Relaxed point defects in Nb3Si (Pm-3n)

Each is one defect in a periodic cell, named by the atoms that it adds and removes. Nearby atoms may have rearranged, and its site needn't be the most stable one. Unless it was free, the lattice is the bulk crystal's, which may come from another functional.

One interstitial S atom (Nb48SSi16), relaxed in r2SCAN with the lattice free:
65
Lattice="10.2557 -0.0411 -0.0411 -0.0411 10.2557 0.0411 -0.0411 0.0411 10.2557" pbc="T T T"
Nb 2.563 3.806 0.016
Nb 10.182 2.539 1.24
Nb 5.348 2.569 1.17
Nb 5.109 7.623 1.276
Nb 10.214 7.679 1.267
S 3.227 1.874 1.867
Nb 1.295 0.023 2.53
Si 7.676 2.528 2.535
Nb 6.358 5.084 2.538
Nb 8.907 5.099 2.539
Nb 1.187 5.313 2.55
Si 7.657 7.657 2.543
Nb 3.813 5.175 2.573
Si 2.518 7.68 2.562
Nb 3.882 10.008 2.603
Nb 6.405 10.22 2.554
Nb 8.952 10.226 2.555
Si 2.032 3.069 3.062
Nb 5.078 2.538 3.798
Nb 5.105 7.645 3.826
Nb 10.206 7.71 3.818
Nb 10.043 2.516 3.865
Si 10.219 -0.018 5.072
Nb 7.636 1.274 5.094
Nb 7.605 3.825 5.103
Si 5.077 5.121 5.131
Si 10.188 5.128 5.12
Nb 2.513 6.45 5.133
Nb 7.629 6.402 5.121
Nb 7.642 8.945 5.111
Nb 2.515 8.998 5.118
Si 5.076 10.232 5.118
Nb 2.52 1.288 5.168
Nb 2.544 3.914 5.306
Nb 10.216 2.547 6.401
Nb 5.089 2.562 6.356
Nb 5.073 7.687 6.416
Nb 10.188 7.687 6.395
Si 2.532 2.583 7.673
Si 7.659 2.551 7.651
Nb 3.786 5.143 7.713
Nb 6.371 5.118 7.666
Nb 8.914 5.128 7.68
Nb 1.235 5.151 7.744
Si 2.509 7.7 7.691
Si 7.638 7.678 7.67
Nb 3.777 10.247 7.657
Nb 6.36 10.227 7.659
Nb 8.893 10.242 7.679
Nb 1.227 10.251 7.679
Nb 5.095 2.562 8.903
Nb 5.088 7.666 8.948
Nb -0.025 2.586 8.991
Nb -0.059 7.714 8.979
Nb 2.491 1.218 10.001
Nb 7.692 1.283 10.199
Nb 7.67 3.833 10.203
Si 5.083 5.126 10.233
Nb 7.629 6.423 10.235
Nb 7.65 8.955 10.22
Si 5.111 10.205 10.197
Si -0.061 5.179 10.272
Nb 2.497 6.404 10.26
Nb 2.498 8.952 10.254
Si -0.066 10.281 10.266
